Relaxed structures from a DFT study of the reaction Si-H* + Hf(OMe)4 → Si-Hf(OMe)3* + MeOH (ligand exchange on a hydrogen-ended surface) on Si(100)-(2×1), with one H on each dimer atom

They can include metastable forms and reference structures, such as a clean host or a free molecule. Learned potentials proposed many of the starting structures, and made any amorphous part.

A slab (C4H36HfO4Si56), relaxed in r2SCAN+rVV10 with the first 32 atoms held:
101
Lattice="10.8715 0 0 0 10.8715 0 0 0 30" pbc="T T F"
H 0.806 0.806 6.005
H 6.239 0.804 6
H 1.912 1.912 6.005
H 7.35 1.914 6
H 3.524 3.524 6.005
H 8.957 3.522 6
H 4.63 4.63 6.005
H 10.068 4.632 6
H 0.804 6.239 6
H 6.242 6.242 6.005
H 7.348 7.348 6.005
H 1.914 7.35 6
H 3.522 8.957 6
H 8.959 8.959 6.005
H 4.632 10.068 6
H 10.066 10.066 6.005
Si 0 0 6.928
Si 5.436 0 6.928
Si 2.718 2.718 6.928
Si 8.154 2.718 6.928
Si 0 5.436 6.928
Si 5.436 5.436 6.928
Si 2.718 8.154 6.928
Si 8.154 8.154 6.928
Si 4.077 1.359 8.287
Si 9.513 1.359 8.287
Si 1.359 4.077 8.287
Si 6.795 4.077 8.287
Si 4.077 6.795 8.287
Si 9.513 6.795 8.287
Si 1.359 9.513 8.287
Si 6.795 9.513 8.287
Si 8.128 0.024 9.642
Si 5.459 2.695 9.644
Si 10.848 2.743 9.643
Si 8.177 5.412 9.643
Si 2.696 5.457 9.643
Si 0.023 8.13 9.643
Si 5.414 8.177 9.643
Si 2.741 10.849 9.643
Si 1.36 1.362 10.916
Si 4.078 4.076 10.92
Si 6.795 6.793 10.917
Si 9.509 9.513 10.913
Si 6.795 1.36 11.086
Si 9.513 4.077 11.086
Si 1.359 6.792 11.082
Si 4.078 9.513 11.083
Si 10.863 0.007 12.222
Si 2.722 2.715 12.237
Si 5.436 5.437 12.236
Si 8.156 8.15 12.232
Si 5.436 0 12.487
Si 8.153 2.719 12.488
Si 0.002 5.436 12.487
Si 2.72 8.151 12.479
Si 9.588 1.285 13.729
Si 4.003 1.432 13.735
Si 1.437 3.998 13.726
Si 6.719 4.154 13.729
Si 4.154 6.719 13.729
Si 9.441 6.874 13.729
Si 6.873 9.433 13.721
Si 1.276 9.59 13.698
Si 2.197 0.497 14.925
Si 0.513 2.206 14.942
Si 3.225 4.928 14.947
Si 7.648 5.946 14.943
Si 5.946 7.648 14.947
Si 10.375 8.668 14.939
Si 8.66 10.361 14.938
Si 4.931 3.227 14.95
H 2.519 0.095 16.324
H 0.175 2.566 16.347
H 5.316 2.86 16.345
H 2.847 5.305 16.341
H 8.021 5.579 16.342
H 5.58 8.02 16.346
H 10.798 8.301 16.32
H 8.252 10.743 16.321
H 8.398 2.86 16.43
H 5.082 10.839 16.485
C 8.485 3.019 17.515
H 8.46 7.987 17.475
C 4.898 0.005 17.567
H 9.323 3.703 17.686
H 4.264 0.873 17.773
H 4.348 9.972 17.85
H 7.566 3.512 17.854
O 8.699 1.809 18.177
O 6.097 0.093 18.266
C 8.822 8.178 18.494
H 9.831 7.762 18.574
O 8.837 9.546 18.77
Hf 7.828 0.304 19.036
H 8.171 7.636 19.19
O 7.628 0.655 20.908
C 7.466 0.879 22.273
H 6.403 0.935 22.531
H 7.941 1.82 22.568
H 7.918 0.069 22.854

A slab (C4H36HfO4Si56), relaxed in r2SCAN+rVV10 with the first 32 atoms held:
101
Lattice="10.8715 0 0 0 10.8715 0 0 0 30" pbc="T T F"
H 0.806 0.806 6.005
H 6.239 0.804 6
H 1.912 1.912 6.005
H 7.35 1.914 6
H 3.524 3.524 6.005
H 8.957 3.522 6
H 4.63 4.63 6.005
H 10.068 4.632 6
H 0.804 6.239 6
H 6.242 6.242 6.005
H 7.348 7.348 6.005
H 1.914 7.35 6
H 3.522 8.957 6
H 8.959 8.959 6.005
H 4.632 10.068 6
H 10.066 10.066 6.005
Si 0 0 6.928
Si 5.436 0 6.928
Si 2.718 2.718 6.928
Si 8.154 2.718 6.928
Si 0 5.436 6.928
Si 5.436 5.436 6.928
Si 2.718 8.154 6.928
Si 8.154 8.154 6.928
Si 4.077 1.359 8.287
Si 9.513 1.359 8.287
Si 1.359 4.077 8.287
Si 6.795 4.077 8.287
Si 4.077 6.795 8.287
Si 9.513 6.795 8.287
Si 1.359 9.513 8.287
Si 6.795 9.513 8.287
Si 8.13 0.024 9.643
Si 5.461 2.695 9.644
Si 10.846 2.743 9.643
Si 8.177 5.411 9.644
Si 2.695 5.458 9.643
Si 0.023 8.131 9.644
Si 5.414 8.175 9.643
Si 2.741 10.848 9.642
Si 1.358 1.361 10.914
Si 4.078 4.077 10.917
Si 6.795 6.792 10.919
Si 9.511 9.514 10.916
Si 6.8 1.363 11.086
Si 9.511 4.077 11.088
Si 1.356 6.79 11.083
Si 4.079 9.513 11.081
Si 10.868 0.006 12.229
Si 2.718 2.718 12.228
Si 5.437 5.433 12.238
Si 8.156 8.152 12.232
Si 5.439 0.002 12.478
Si 8.157 2.719 12.497
Si 10.869 5.433 12.49
Si 2.716 8.151 12.476
Si 9.597 1.284 13.739
Si 4 1.433 13.714
Si 1.434 3.992 13.726
Si 6.717 4.154 13.74
Si 4.148 6.719 13.721
Si 9.438 6.875 13.731
Si 6.874 9.44 13.718
Si 1.281 9.587 13.707
Si 2.224 0.487 14.932
Si 4.915 3.223 14.943
Si 3.218 4.93 14.941
Si 7.636 5.96 14.946
Si 5.933 7.659 14.936
Si 10.375 8.664 14.945
Si 8.663 10.36 14.943
Si 0.528 2.196 14.958
H 2.624 0.071 16.304
H 5.267 2.841 16.343
H 2.842 5.305 16.337
H 5.554 8.036 16.331
H 10.783 8.292 16.33
H 8.267 10.738 16.331
H 7.91 2.381 16.37
H 0.181 2.573 16.358
H 7.998 5.613 16.352
H 8.989 3.593 17.089
C 8.279 2.793 17.32
H 8.132 8.447 17.364
H 7.426 3.231 17.849
H 2.298 2.06 17.976
O 8.88 1.802 18.085
H 9.321 7.538 18.316
C 8.633 8.39 18.34
O 0.897 0.68 18.58
O 9.319 9.569 18.611
H 2.944 0.576 18.699
C 2.133 1.308 18.757
Hf 9.902 0.483 19.028
H 7.867 8.197 19.099
H 2.187 1.808 19.73
O 9.703 0.815 20.899
C 9.396 1.037 22.24
H 8.732 1.9 22.347
H 8.899 0.163 22.672
H 10.308 1.232 22.813

A slab (C4H36HfO4Si56), relaxed in r2SCAN+rVV10 with the first 32 atoms held:
101
Lattice="10.8715 0 0 0 10.8715 0 0 0 30" pbc="T T F"
H 0.806 0.806 6.005
H 6.239 0.804 6
H 1.912 1.912 6.005
H 7.35 1.914 6
H 3.524 3.524 6.005
H 8.957 3.522 6
H 4.63 4.63 6.005
H 10.068 4.632 6
H 0.804 6.239 6
H 6.242 6.242 6.005
H 7.348 7.348 6.005
H 1.914 7.35 6
H 3.522 8.957 6
H 8.959 8.959 6.005
H 4.632 10.068 6
H 10.066 10.066 6.005
Si 0 0 6.928
Si 5.436 0 6.928
Si 2.718 2.718 6.928
Si 8.154 2.718 6.928
Si 0 5.436 6.928
Si 5.436 5.436 6.928
Si 2.718 8.154 6.928
Si 8.154 8.154 6.928
Si 4.077 1.359 8.287
Si 9.513 1.359 8.287
Si 1.359 4.077 8.287
Si 6.795 4.077 8.287
Si 4.077 6.795 8.287
Si 9.513 6.795 8.287
Si 1.359 9.513 8.287
Si 6.795 9.513 8.287
Si 8.135 0.023 9.645
Si 5.462 2.693 9.641
Si 10.848 2.738 9.645
Si 8.177 5.411 9.643
Si 2.693 5.463 9.641
Si 0.021 8.133 9.645
Si 5.41 8.177 9.642
Si 2.739 10.849 9.644
Si 1.355 1.354 10.922
Si 4.077 4.078 10.906
Si 6.793 6.794 10.913
Si 9.516 9.517 10.926
Si 6.802 1.361 11.084
Si 9.512 4.074 11.086
Si 1.355 6.796 11.084
Si 4.074 9.512 11.084
Si 2.717 2.726 12.219
Si 5.437 5.43 12.226
Si 8.147 8.155 12.228
Si 0.006 10.868 12.255
Si 5.438 0.003 12.474
Si 8.16 2.715 12.496
Si 10.868 5.435 12.484
Si 2.71 8.156 12.486
Si 9.599 1.285 13.75
Si 4 1.441 13.698
Si 1.434 3.997 13.72
Si 6.716 4.152 13.729
Si 4.147 6.712 13.708
Si 9.429 6.874 13.717
Si 6.865 9.439 13.721
Si 1.288 9.583 13.758
Si 2.237 0.515 14.944
Si 4.92 3.222 14.934
Si 3.221 4.928 14.935
Si 7.634 5.955 14.937
Si 5.925 7.648 14.926
Si 8.658 10.357 14.944
Si 0.533 2.207 14.958
Si 10.353 8.649 14.957
H 2.698 0.188 16.319
H 5.285 2.835 16.33
H 2.847 5.31 16.33
H 8.001 5.601 16.34
H 5.516 8.012 16.314
H 10.682 8.217 16.345
H 8.264 10.731 16.338
H 0.202 2.593 16.357
H 8.108 2.587 16.385
H 9.151 3.694 17.301
H 1.835 9.037 17.31
C 8.446 2.861 17.395
H 7.97 8.181 17.46
O 0.492 10.48 17.911
O 9.049 1.778 18.023
H 7.574 3.208 17.959
H 6.637 9.088 18.2
C 1.508 9.557 18.218
C 7.616 8.639 18.393
H 2.376 10.069 18.646
Hf 9.755 0.194 18.843
O 8.519 9.597 18.848
H 1.167 8.798 18.932
H 7.494 7.843 19.135
O 10.24 0.548 20.66
C 10.327 0.926 21.999
H 9.997 1.961 22.134
H 0.489 0.847 22.349
H 9.702 0.28 22.623

A slab (C4H36HfO4Si56), relaxed in r2SCAN+rVV10 with the first 32 atoms held:
101
Lattice="10.8715 0 0 0 10.8715 0 0 0 30" pbc="T T F"
H 0.806 0.806 6.006
H 6.239 0.804 6
H 1.912 1.912 6.006
H 7.35 1.914 6
H 3.524 3.524 6.006
H 8.957 3.522 6
H 4.63 4.63 6.006
H 10.068 4.632 6
H 0.804 6.239 6
H 6.242 6.242 6.006
H 7.348 7.348 6.006
H 1.914 7.35 6
H 3.522 8.957 6
H 8.959 8.959 6.006
H 4.632 10.068 6
H 10.066 10.066 6.006
Si 0 0 6.928
Si 5.436 0 6.928
Si 2.718 2.718 6.928
Si 8.154 2.718 6.928
Si 0 5.436 6.928
Si 5.436 5.436 6.928
Si 2.718 8.154 6.928
Si 8.154 8.154 6.928
Si 4.077 1.359 8.287
Si 9.513 1.359 8.287
Si 1.359 4.077 8.287
Si 6.795 4.077 8.287
Si 4.077 6.795 8.287
Si 9.513 6.795 8.287
Si 1.359 9.513 8.287
Si 6.795 9.513 8.287
Si 8.13 0.024 9.643
Si 5.459 2.693 9.644
Si 10.85 2.74 9.644
Si 8.177 5.413 9.643
Si 2.696 5.459 9.643
Si 0.023 8.131 9.644
Si 5.411 8.179 9.643
Si 2.742 10.849 9.644
Si 1.362 1.359 10.92
Si 4.077 4.076 10.918
Si 6.793 6.797 10.914
Si 9.511 9.514 10.917
Si 6.791 1.355 11.086
Si 9.513 4.076 11.081
Si 1.363 6.798 11.083
Si 4.077 9.515 11.088
Si 2.721 2.717 12.238
Si 5.436 5.437 12.229
Si 8.148 8.157 12.229
Si 0.002 10.87 12.232
Si 8.152 2.715 12.479
Si 0.002 5.438 12.476
Si 2.721 8.157 12.49
Si 5.435 10.869 12.497
Si 9.586 1.28 13.718
Si 4 1.437 13.74
Si 1.434 4.006 13.722
Si 6.721 4.154 13.715
Si 4.162 6.721 13.726
Si 9.438 6.874 13.707
Si 6.871 9.43 13.738
Si 1.279 9.588 13.732
Si 2.194 0.518 14.946
Si 0.495 2.221 14.937
Si 4.93 3.239 14.943
Si 3.224 4.936 14.94
Si 7.666 5.932 14.933
Si 10.36 8.65 14.945
Si 8.665 10.363 14.944
Si 5.958 7.628 14.957
H 5.759 0.228 16.348
H 0.117 2.601 16.332
H 5.313 2.89 16.343
H 2.85 5.309 16.338
H 8.079 5.535 16.307
H 10.733 8.242 16.33
H 8.287 10.76 16.331
H 2.541 0.154 16.352
H 5.582 7.974 16.358
H 4.558 10.036 17.109
C 5.354 10.759 17.312
H 10.614 10.856 17.349
H 4.914 0.754 17.816
H 6.113 5.866 18.028
O 6.354 10.189 18.09
H 0.614 9.673 18.343
C 10.65 10.381 18.34
O 9.453 9.73 18.617
H 7.63 5.262 18.719
O 7.437 7.305 18.663
C 6.865 6.04 18.808
H 10.853 0.291 19.079
Hf 7.663 9.177 19.057
H 6.377 5.936 19.783
O 7.349 9.444 20.923
C 7.101 9.785 22.251
H 6.264 10.487 22.319
H 7.982 10.254 22.7
H 6.851 8.894 22.835

A slab (C3H32HfO3Si56), relaxed in r2SCAN+rVV10 with the first 32 atoms held:
95
Lattice="10.8715 0 0 0 10.8715 0 0 0 30" pbc="T T F"
H 0.806 0.806 6.005
H 6.239 0.804 6
H 1.912 1.912 6.005
H 7.35 1.914 6
H 3.524 3.524 6.005
H 8.957 3.522 6
H 4.63 4.63 6.005
H 10.068 4.632 6
H 0.804 6.239 6
H 6.242 6.242 6.005
H 7.348 7.348 6.005
H 1.914 7.35 6
H 3.522 8.957 6
H 8.959 8.959 6.005
H 4.632 10.068 6
H 10.066 10.066 6.005
Si 0 0 6.928
Si 5.436 0 6.928
Si 2.718 2.718 6.928
Si 8.154 2.718 6.928
Si 0 5.436 6.928
Si 5.436 5.436 6.928
Si 2.718 8.154 6.928
Si 8.154 8.154 6.928
Si 4.077 1.359 8.287
Si 9.513 1.359 8.287
Si 1.359 4.077 8.287
Si 6.795 4.077 8.287
Si 4.077 6.795 8.287
Si 9.513 6.795 8.287
Si 1.359 9.513 8.287
Si 6.795 9.513 8.287
Si 8.129 0.023 9.644
Si 5.459 2.695 9.644
Si 10.851 2.741 9.643
Si 8.178 5.409 9.641
Si 2.693 5.459 9.644
Si 0.022 8.132 9.643
Si 5.412 8.178 9.642
Si 2.743 10.848 9.644
Si 1.361 1.359 10.917
Si 4.075 4.076 10.918
Si 6.795 6.792 10.909
Si 9.511 9.513 10.918
Si 6.792 1.358 11.086
Si 9.514 4.074 11.084
Si 1.359 6.797 11.084
Si 4.079 9.514 11.086
Si 10.865 0.008 12.231
Si 2.721 2.714 12.237
Si 5.432 5.442 12.226
Si 8.149 8.15 12.226
Si 8.155 2.713 12.484
Si 10.87 5.439 12.483
Si 2.716 8.159 12.485
Si 5.44 10.867 12.494
Si 9.576 1.269 13.731
Si 4.003 1.433 13.739
Si 1.434 4.002 13.721
Si 6.717 4.157 13.709
Si 4.154 6.725 13.726
Si 9.435 6.877 13.721
Si 6.894 9.439 13.723
Si 1.272 9.593 13.718
Si 2.193 0.512 14.94
Si 0.492 2.218 14.935
Si 4.933 3.237 14.937
Si 3.224 4.933 14.938
Si 7.645 5.942 14.931
Si 5.949 7.654 14.94
Si 10.338 8.688 14.929
Si 8.628 10.396 15.008
H 2.547 0.123 16.341
H 0.122 2.607 16.331
H 5.331 2.89 16.334
H 2.847 5.307 16.336
H 8.023 5.534 16.317
H 5.577 8.032 16.341
H 10.747 8.287 16.313
H 4.444 0.885 17.536
Hf 8.114 10.55 17.661
O 6.411 0.479 17.936
O 8.135 8.729 18.193
H 9.116 6.932 18.273
O 9.557 0.679 18.389
C 5.131 0.825 18.384
H 7.354 6.856 18.481
H 0.655 1.21 18.567
C 8.251 7.437 18.712
H 5.151 1.798 18.883
H 4.753 0.073 19.084
C 10.565 1.375 19.062
H 10.354 2.449 19.058
H 8.379 7.473 19.798
H 10.64 1.034 20.098

A slab (C3H32HfO3Si56), relaxed in r2SCAN+rVV10 with the first 32 atoms held:
95
Lattice="10.8715 0 0 0 10.8715 0 0 0 30" pbc="T T F"
H 0.806 0.806 6.005
H 6.239 0.804 6
H 1.912 1.912 6.005
H 7.35 1.914 6
H 3.524 3.524 6.005
H 8.957 3.522 6
H 4.63 4.63 6.005
H 10.068 4.632 6
H 0.804 6.239 6
H 6.242 6.242 6.005
H 7.348 7.348 6.005
H 1.914 7.35 6
H 3.522 8.957 6
H 8.959 8.959 6.005
H 4.632 10.068 6
H 10.066 10.066 6.005
Si 0 0 6.928
Si 5.436 0 6.928
Si 2.718 2.718 6.928
Si 8.154 2.718 6.928
Si 0 5.436 6.928
Si 5.436 5.436 6.928
Si 2.718 8.154 6.928
Si 8.154 8.154 6.928
Si 4.077 1.359 8.287
Si 9.513 1.359 8.287
Si 1.359 4.077 8.287
Si 6.795 4.077 8.287
Si 4.077 6.795 8.287
Si 9.513 6.795 8.287
Si 1.359 9.513 8.287
Si 6.795 9.513 8.287
Si 8.128 0.026 9.642
Si 5.458 2.696 9.643
Si 10.85 2.741 9.644
Si 8.178 5.41 9.644
Si 2.695 5.459 9.644
Si 0.022 8.132 9.642
Si 5.412 8.176 9.644
Si 2.744 10.848 9.644
Si 1.362 1.36 10.916
Si 4.077 4.077 10.92
Si 6.794 6.791 10.916
Si 9.511 9.516 10.912
Si 6.792 1.362 11.084
Si 9.513 4.075 11.087
Si 1.357 6.796 11.081
Si 4.079 9.513 11.087
Si 10.867 0.006 12.226
Si 2.719 2.718 12.237
Si 5.437 5.435 12.237
Si 8.149 8.159 12.223
Si 5.441 -0.001 12.488
Si 8.155 2.714 12.49
Si 10.87 5.441 12.484
Si 2.713 8.155 12.483
Si 9.574 1.26 13.726
Si 4.002 1.433 13.73
Si 1.433 4.003 13.726
Si 6.723 4.153 13.733
Si 4.149 6.721 13.725
Si 9.435 6.885 13.715
Si 6.894 9.451 13.722
Si 1.269 9.59 13.716
Si 2.195 0.511 14.929
Si 0.492 2.21 14.928
Si 4.931 3.223 14.949
Si 3.226 4.928 14.946
Si 7.641 5.966 14.928
Si 5.941 7.665 14.925
Si 10.338 8.688 14.935
Si 8.627 10.396 15.022
H 2.54 0.137 16.333
H 0.135 2.57 16.335
H 5.31 2.841 16.347
H 2.854 5.302 16.345
H 8.014 5.632 16.335
H 5.581 8.022 16.332
H 10.754 8.272 16.311
H 9.19 3.787 17.394
H 4.334 9.749 17.535
Hf 8.009 0.114 17.61
O 8.396 1.956 17.84
O 6.17 10.589 17.862
C 8.534 3.316 18.131
H 7.561 3.815 18.097
H 4.311 0.528 18.186
C 4.829 10.437 18.226
O 9.159 9.85 18.611
H 8.971 3.452 19.124
H 9.744 7.955 19.129
H 0.162 9.175 19.086
H 4.751 10.031 19.239
C 9.986 9 19.346
H 9.858 9.174 20.418

A slab (C3H32HfO3Si56), relaxed in r2SCAN+rVV10 with the first 32 atoms held:
95
Lattice="10.8715 0 0 0 10.8715 0 0 0 30" pbc="T T F"
H 0.806 0.806 6.006
H 6.239 0.804 6
H 1.912 1.912 6.006
H 7.35 1.914 6
H 3.524 3.524 6.006
H 8.957 3.522 6
H 4.63 4.63 6.006
H 10.068 4.632 6
H 0.804 6.239 6
H 6.242 6.242 6.006
H 7.348 7.348 6.006
H 1.914 7.35 6
H 3.522 8.957 6
H 8.959 8.959 6.006
H 4.632 10.068 6
H 10.066 10.066 6.006
Si 0 0 6.928
Si 5.436 0 6.928
Si 2.718 2.718 6.928
Si 8.154 2.718 6.928
Si 0 5.436 6.928
Si 5.436 5.436 6.928
Si 2.718 8.154 6.928
Si 8.154 8.154 6.928
Si 4.077 1.359 8.287
Si 9.513 1.359 8.287
Si 1.359 4.077 8.287
Si 6.795 4.077 8.287
Si 4.077 6.795 8.287
Si 9.513 6.795 8.287
Si 1.359 9.513 8.287
Si 6.795 9.513 8.287
Si 8.131 0.025 9.644
Si 5.459 2.695 9.644
Si 10.847 2.742 9.643
Si 8.178 5.411 9.644
Si 2.694 5.461 9.644
Si 0.021 8.132 9.644
Si 5.413 8.175 9.643
Si 2.744 10.848 9.642
Si 1.36 1.359 10.911
Si 4.077 4.079 10.917
Si 6.795 6.793 10.917
Si 9.512 9.514 10.919
Si 6.796 1.362 11.086
Si 9.511 4.075 11.087
Si 1.356 6.795 11.084
Si 4.079 9.512 11.084
Si 0.003 0.004 12.227
Si 2.712 2.722 12.226
Si 5.439 5.433 12.235
Si 8.147 8.159 12.232
Si 8.158 2.714 12.494
Si 10.866 5.438 12.486
Si 2.715 8.156 12.483
Si 5.441 10.87 12.484
Si 9.585 1.261 13.725
Si 3.997 1.437 13.709
Si 1.429 4 13.726
Si 6.72 4.152 13.736
Si 4.151 6.72 13.72
Si 9.432 6.881 13.721
Si 6.886 9.45 13.731
Si 1.277 9.591 13.722
Si 2.213 0.51 14.931
Si 0.5 2.206 14.94
Si 4.918 3.222 14.935
Si 3.222 4.93 14.937
Si 7.639 5.959 14.941
Si 5.934 7.663 14.934
Si 10.337 8.687 14.93
Si 8.629 10.399 15.012
H 2.62 0.133 16.318
H 0.124 2.577 16.342
H 5.269 2.825 16.33
H 2.849 5.306 16.336
H 8.025 5.599 16.341
H 5.543 8.035 16.327
H 10.74 8.278 16.315
H 7.323 3.646 17.642
Hf 8.443 10.85 17.678
O 7.579 1.644 17.996
O 10.26 0.015 18.217
H 1.22 9.97 18.278
C 7.21 2.916 18.448
H 6.996 7.362 18.383
O 7.502 9.344 18.36
H 1.238 0.864 18.46
C 0.693 10.823 18.715
H 6.166 2.916 18.772
C 6.895 8.26 18.998
H 5.83 8.455 19.154
H 7.842 3.222 19.287
H 0.68 10.71 19.803
H 7.366 8.074 19.968

A slab (C3H32HfO3Si56), relaxed in r2SCAN+rVV10 with the first 32 atoms held:
95
Lattice="10.8715 0 0 0 10.8715 0 0 0 30" pbc="T T F"
H 0.806 0.806 6.006
H 6.239 0.804 6
H 1.912 1.912 6.006
H 7.35 1.914 6
H 3.524 3.524 6.006
H 8.957 3.522 6
H 4.63 4.63 6.006
H 10.068 4.632 6
H 0.804 6.239 6
H 6.242 6.242 6.006
H 7.348 7.348 6.006
H 1.914 7.35 6
H 3.522 8.957 6
H 8.959 8.959 6.006
H 4.632 10.068 6
H 10.066 10.066 6.006
Si 0 0 6.928
Si 5.436 0 6.928
Si 2.718 2.718 6.928
Si 8.154 2.718 6.928
Si 0 5.436 6.928
Si 5.436 5.436 6.928
Si 2.718 8.154 6.928
Si 8.154 8.154 6.928
Si 4.077 1.359 8.287
Si 9.513 1.359 8.287
Si 1.359 4.077 8.287
Si 6.795 4.077 8.287
Si 4.077 6.795 8.287
Si 9.513 6.795 8.287
Si 1.359 9.513 8.287
Si 6.795 9.513 8.287
Si 8.131 0.025 9.644
Si 5.459 2.695 9.644
Si 10.847 2.742 9.643
Si 8.178 5.411 9.644
Si 2.695 5.461 9.644
Si 0.022 8.132 9.644
Si 5.413 8.175 9.644
Si 2.745 10.847 9.642
Si 1.361 1.359 10.911
Si 4.078 4.079 10.918
Si 6.795 6.793 10.918
Si 9.512 9.514 10.918
Si 6.796 1.362 11.086
Si 9.511 4.074 11.087
Si 1.357 6.795 11.084
Si 4.079 9.511 11.085
Si 0.004 0.003 12.227
Si 2.712 2.722 12.226
Si 5.439 5.432 12.238
Si 8.147 8.16 12.231
Si 8.158 2.714 12.495
Si 10.867 5.438 12.486
Si 2.715 8.155 12.484
Si 5.441 10.87 12.484
Si 9.585 1.259 13.724
Si 3.997 1.436 13.709
Si 1.429 3.999 13.726
Si 6.721 4.151 13.739
Si 4.151 6.719 13.721
Si 9.433 6.882 13.719
Si 6.886 9.45 13.731
Si 1.277 9.59 13.723
Si 2.212 0.51 14.931
Si 0.498 2.205 14.939
Si 4.917 3.22 14.937
Si 3.221 4.928 14.939
Si 7.642 5.961 14.939
Si 5.935 7.662 14.934
Si 10.336 8.688 14.932
Si 8.627 10.399 15.014
H 2.62 0.134 16.318
H 0.121 2.578 16.34
H 5.265 2.82 16.333
H 2.848 5.301 16.338
H 8.032 5.607 16.34
H 5.546 8.033 16.329
H 10.739 8.277 16.315
H 7.211 3.735 17.55
Hf 8.427 0.062 17.666
O 7.631 1.768 17.934
O 10.242 0.039 18.214
H 1.192 9.973 18.227
C 7.303 3.048 18.394
O 7.417 9.497 18.393
H 1.23 0.858 18.484
H 6.843 7.537 18.539
C 0.676 10.813 18.703
H 6.349 3.028 18.929
H 8.08 3.426 19.067
C 6.711 8.49 19.058
H 5.644 8.725 19.085
H 0.667 10.653 19.785
H 7.075 8.382 20.084
